Relaxed structures from a DFT study of one Sr atom on free-standing monolayer 1H-TaS2 with one S vacancy in the upper face

They can include metastable forms and reference structures, such as a clean host or a free molecule. Learned potentials proposed many of the starting structures, and made any amorphous part.

A slab (S31SrTa16), relaxed in rev-vdW-DF2:
48
Lattice="13.3021 0 0 -6.6511 11.52 0 0 0 17" pbc="T T F"
S 9.905 0 5.98
S -1.682 2.937 6.022
S 1.677 2.934 6.022
S 6.64 5.73 6.033
S -4.948 8.618 5.984
S 4.941 8.611 5.972
S 1.663 8.659 6.039
S -3.27 11.518 6.019
S 6.645 0.014 6.113
S 5.017 2.898 6.057
S 8.297 2.895 6.068
S 3.341 5.749 6.086
S 0.008 5.751 6.096
S 9.965 5.757 6.132
S -1.66 8.647 6.075
S 0.013 0.005 6.628
Ta 11.389 1.057 7.522
Ta 6.636 9.322 7.533
Ta 4.968 1.02 7.648
Ta 8.331 1.008 7.645
Ta 1.905 1.093 7.58
Ta 0.003 3.822 7.617
Ta 3.358 3.801 7.635
Ta 9.952 3.792 7.639
Ta 6.66 3.854 7.64
Ta -1.638 6.746 7.627
Ta 5.042 6.739 7.612
Ta 8.221 6.746 7.602
Ta 1.682 6.763 7.604
Ta -3.335 9.597 7.612
Ta 0.018 9.578 7.638
Ta 3.329 9.608 7.589
S 6.649 0.006 9.183
S 11.676 2.786 9.214
S 1.642 2.876 9.217
S 5.006 2.904 9.23
S 8.3 2.887 9.239
S 0.07 5.781 9.196
S 3.345 5.773 9.158
S 6.634 5.769 9.21
S 9.902 5.8 9.167
S -5.006 8.685 9.187
S -1.677 8.654 9.206
S 1.699 8.66 9.193
S 4.98 8.685 9.184
S -3.345 11.5 9.211
S 3.35 11.493 9.187
Sr -1.704 4.847 11.028

A slab (S31SrTa16), relaxed in rev-vdW-DF2:
48
Lattice="13.3021 0 0 -6.6511 11.52 0 0 0 17" pbc="T T F"
S 6.622 11.516 6.296
S 1.643 2.913 6.401
S 11.601 2.933 6.376
S 4.904 8.584 6.382
S 8.334 8.585 6.38
S -3.309 11.495 6.399
S 3.229 11.481 6.375
S 4.964 2.874 6.539
S 8.265 2.875 6.536
S 6.616 5.731 6.532
S -0.024 5.763 6.469
S -1.675 8.617 6.478
S 1.617 8.609 6.466
S 3.3 5.737 6.551
S 9.941 5.744 6.554
S -0.037 11.513 6.555
Ta 1.642 0.945 7.822
Ta 11.582 0.958 7.764
Ta 6.624 9.571 7.763
Ta -0.026 3.824 7.988
Ta -3.354 9.59 7.985
Ta 3.291 9.585 7.981
Ta 4.912 0.943 8.08
Ta 8.347 0.937 8.069
Ta 3.265 3.785 8.081
Ta 6.618 3.828 8.112
Ta 9.984 3.769 8.069
Ta -1.636 6.719 8.068
Ta 1.594 6.73 8.07
Ta 8.259 6.748 8.069
Ta 4.98 6.75 8.07
Ta -0.011 9.532 8.069
S 11.701 2.718 9.546
S 5.03 8.763 9.549
S 8.201 8.774 9.539
S 1.545 2.736 9.559
S 8.302 2.855 9.644
S -0.026 5.689 9.63
S 3.3 5.746 9.612
S 9.941 5.743 9.6
S 6.619 5.771 9.648
S -1.741 8.654 9.617
S 1.686 8.651 9.63
S -3.51 11.496 9.558
S -0.028 11.511 9.605
S 3.451 11.499 9.555
S 4.937 2.857 9.654
Sr 6.321 11.331 10.704

A slab (S31SrTa16), relaxed in rev-vdW-DF2:
48
Lattice="13.3021 0 0 -6.6511 11.52 0 0 0 17" pbc="T T F"
Sr 6.283 11.168 6.389
S 6.665 0.019 7.248
S 4.994 2.893 7.217
S 8.334 2.887 7.211
S 0.008 5.733 7.248
S -3.321 5.777 7.235
S 6.656 5.779 7.22
S -1.69 8.668 7.247
S -1.586 2.777 7.338
S 1.602 2.829 7.288
S 3.341 5.772 7.26
S 1.703 8.664 7.261
S -3.412 11.505 7.283
S 3.439 11.518 7.34
S 5.035 8.721 7.382
S -5.066 8.778 7.37
Ta 4.989 1.012 8.804
Ta 8.317 1.011 8.816
Ta 3.366 3.825 8.811
Ta 6.665 3.844 8.769
Ta 9.945 3.845 8.801
Ta -1.658 6.727 8.804
Ta 1.658 6.718 8.813
Ta 5.026 6.693 8.838
Ta 8.289 6.701 8.808
Ta 0.003 9.615 8.805
Ta 0.01 3.916 8.878
Ta -3.249 9.586 8.877
Ta 3.251 9.577 8.901
Ta 2.038 1.193 9.05
Ta 11.259 1.238 9.211
S 6.633 11.491 9.175
Ta 6.674 9.103 9.295
S 6.652 0.024 10.347
S -3.326 5.766 10.35
S 5.034 2.909 10.368
S 8.296 2.913 10.371
S 6.67 5.725 10.381
S 0.002 5.811 10.405
S 3.332 5.753 10.362
S -1.614 8.629 10.397
S 1.611 8.621 10.405
S 1.666 3.006 10.527
S -3.219 11.478 10.52
S -1.655 3.074 10.591
S -4.791 8.564 10.611
S 4.812 8.57 10.61
S 3.198 11.449 10.57

A slab (S31SrTa16), relaxed in rev-vdW-DF2:
48
Lattice="13.3021 0 0 -6.6511 11.52 0 0 0 17" pbc="T T F"
Sr -6.198 11.292 6.396
S 4.982 2.873 7.219
S 8.32 2.875 7.215
S 0.004 5.715 7.247
S 3.326 5.757 7.24
S 6.652 5.767 7.217
S 1.702 8.657 7.248
S 6.646 0.004 7.254
S -1.597 2.811 7.287
S 9.969 5.761 7.251
S -1.688 8.654 7.261
S 3.415 11.496 7.288
S 1.592 2.745 7.361
S -5.027 8.728 7.36
S 5.063 8.767 7.355
S -3.416 11.512 7.369
Ta 5.001 0.999 8.831
Ta 8.312 0.998 8.808
Ta 3.367 3.82 8.807
Ta 6.659 3.835 8.769
Ta 9.943 3.82 8.807
Ta -1.656 6.706 8.808
Ta 1.663 6.719 8.802
Ta 5.025 6.694 8.805
Ta 8.284 6.693 8.826
Ta 0.015 9.598 8.81
Ta -0.017 3.903 8.878
Ta -3.241 9.549 8.904
Ta 3.262 9.581 8.879
Ta 11.267 1.171 9.051
S -6.615 11.504 9.182
Ta 2.082 1.222 9.269
Ta 6.629 9.112 9.251
S 3.336 5.753 10.344
S 6.664 0.007 10.359
S 5.024 2.907 10.377
S 8.284 2.898 10.371
S 6.646 5.717 10.374
S 9.974 5.745 10.355
S 0.003 5.799 10.4
S -1.6 8.601 10.407
S 1.631 8.614 10.401
S -1.669 2.991 10.525
S 3.225 11.467 10.527
S 1.646 3.077 10.604
S -4.826 8.561 10.592
S 4.814 8.555 10.599
S -3.17 11.412 10.6

A slab (S31SrTa16), relaxed in rev-vdW-DF2:
48
Lattice="13.3021 0 0 -6.6511 11.52 0 0 0 17" pbc="T T F"
Sr 0.085 0.517 6.391
S 6.645 0.006 7.236
S 4.979 2.884 7.22
S 8.323 2.878 7.212
S 6.648 5.767 7.218
S 9.972 5.758 7.25
S -1.695 8.667 7.249
S 1.696 8.666 7.248
S 10.113 0.007 7.344
S -1.604 2.803 7.347
S 0.003 5.731 7.261
S 3.328 5.758 7.259
S -5.013 8.739 7.286
S 5.008 8.738 7.289
S 3.171 0.015 7.367
S 1.616 2.814 7.377
Ta 4.995 1.009 8.807
Ta 8.299 1.003 8.802
Ta 3.369 3.836 8.836
Ta 6.659 3.844 8.77
Ta 9.937 3.833 8.82
Ta -1.669 6.728 8.807
Ta 1.667 6.742 8.812
Ta 5.027 6.711 8.811
Ta 8.274 6.71 8.806
Ta 0.002 9.611 8.804
Ta -0.011 3.936 8.902
Ta -3.27 9.56 8.878
Ta 3.27 9.57 8.878
Ta 6.646 9.176 9.052
S 0.013 0.048 9.176
Ta 11.21 1.176 9.226
Ta 2.104 1.202 9.286
S 6.65 0.017 10.349
S 5.032 2.899 10.379
S 8.28 2.897 10.374
S 6.652 5.724 10.37
S -0.003 5.833 10.406
S 3.34 5.775 10.36
S 9.961 5.767 10.351
S -1.624 8.623 10.398
S 1.625 8.63 10.404
S -4.892 8.587 10.523
S 4.886 8.593 10.527
S -1.659 3.052 10.578
S 1.642 3.081 10.606
S -3.159 11.409 10.609
S 3.164 11.43 10.595

A slab (S31SrTa16), relaxed in rev-vdW-DF2:
48
Lattice="13.3021 0 0 -6.6511 11.52 0 0 0 17" pbc="T T F"
Sr 6.186 11.229 6.392
S 4.964 2.87 7.221
S 8.302 2.863 7.216
S 6.626 5.757 7.221
S 9.951 5.752 7.238
S 1.57 2.804 7.291
S -0.024 5.709 7.25
S 3.312 5.75 7.26
S -1.719 8.646 7.252
S 1.67 8.644 7.265
S -3.438 11.483 7.289
S -0.018 11.516 7.256
S 11.683 2.743 7.353
S 5.004 8.711 7.372
S 8.21 8.758 7.364
S 3.394 11.503 7.36
Ta 4.96 0.991 8.811
Ta 8.278 0.992 8.829
Ta 3.334 3.801 8.813
Ta 6.633 3.823 8.773
Ta 9.913 3.823 8.806
Ta -1.69 6.705 8.807
Ta 1.63 6.697 8.813
Ta 4.997 6.68 8.834
Ta 8.257 6.682 8.807
Ta -0.03 9.592 8.812
Ta -0.019 3.894 8.881
Ta -3.281 9.562 8.881
Ta 3.22 9.551 8.906
Ta 2.012 1.163 9.052
Ta 11.212 1.217 9.248
S 6.594 11.484 9.177
Ta 6.649 9.095 9.273
S 6.617 0 10.359
S 5.002 2.89 10.373
S 8.264 2.895 10.38
S 3.305 5.733 10.359
S 6.637 5.705 10.379
S 9.943 5.745 10.352
S -0.026 5.79 10.405
S -1.648 8.604 10.403
S 1.581 8.595 10.409
S 1.636 2.982 10.526
S -3.249 11.454 10.527
S -1.682 3.063 10.603
S -4.831 8.542 10.608
S 4.794 8.552 10.602
S 3.155 11.416 10.589

A slab (S31SrTa16), relaxed in rev-vdW-DF2:
48
Lattice="13.3021 0 0 -6.6511 11.52 0 0 0 17" pbc="T T F"
S -1.66 3.071 6.413
S -4.795 8.564 6.388
S 4.805 8.569 6.389
S 3.195 11.451 6.433
S 1.661 3.007 6.473
S -3.224 11.478 6.481
S 5.029 2.908 6.633
S 8.291 2.912 6.631
S 6.665 5.724 6.619
S -0.003 5.811 6.597
S 3.326 5.753 6.639
S -1.619 8.629 6.605
S 1.606 8.622 6.597
S 6.648 0.024 6.656
S 9.971 5.765 6.651
Ta 6.667 9.101 7.7
Ta 11.257 1.236 7.797
S 6.63 11.489 7.823
Ta 2.032 1.194 7.949
Ta 0.004 3.916 8.123
Ta -3.254 9.586 8.124
Ta 3.246 9.577 8.1
Ta 4.984 1.012 8.198
Ta 8.314 1.01 8.187
Ta 3.361 3.825 8.19
Ta 6.66 3.843 8.232
Ta 9.941 3.845 8.201
Ta -1.663 6.726 8.197
Ta 1.653 6.719 8.188
Ta 5.021 6.691 8.162
Ta 8.283 6.7 8.192
Ta -0.002 9.616 8.198
S 5.031 8.72 9.616
S 8.229 8.777 9.629
S -1.591 2.779 9.666
S 1.597 2.829 9.712
S 3.336 5.773 9.741
S 1.699 8.664 9.741
S -3.419 11.505 9.718
S 3.437 11.517 9.665
S 6.659 0.019 9.755
S 4.989 2.893 9.784
S 8.329 2.887 9.79
S 0.002 5.733 9.754
S -3.327 5.777 9.765
S 6.65 5.779 9.781
S -1.695 8.668 9.754
Sr 6.297 11.153 10.612
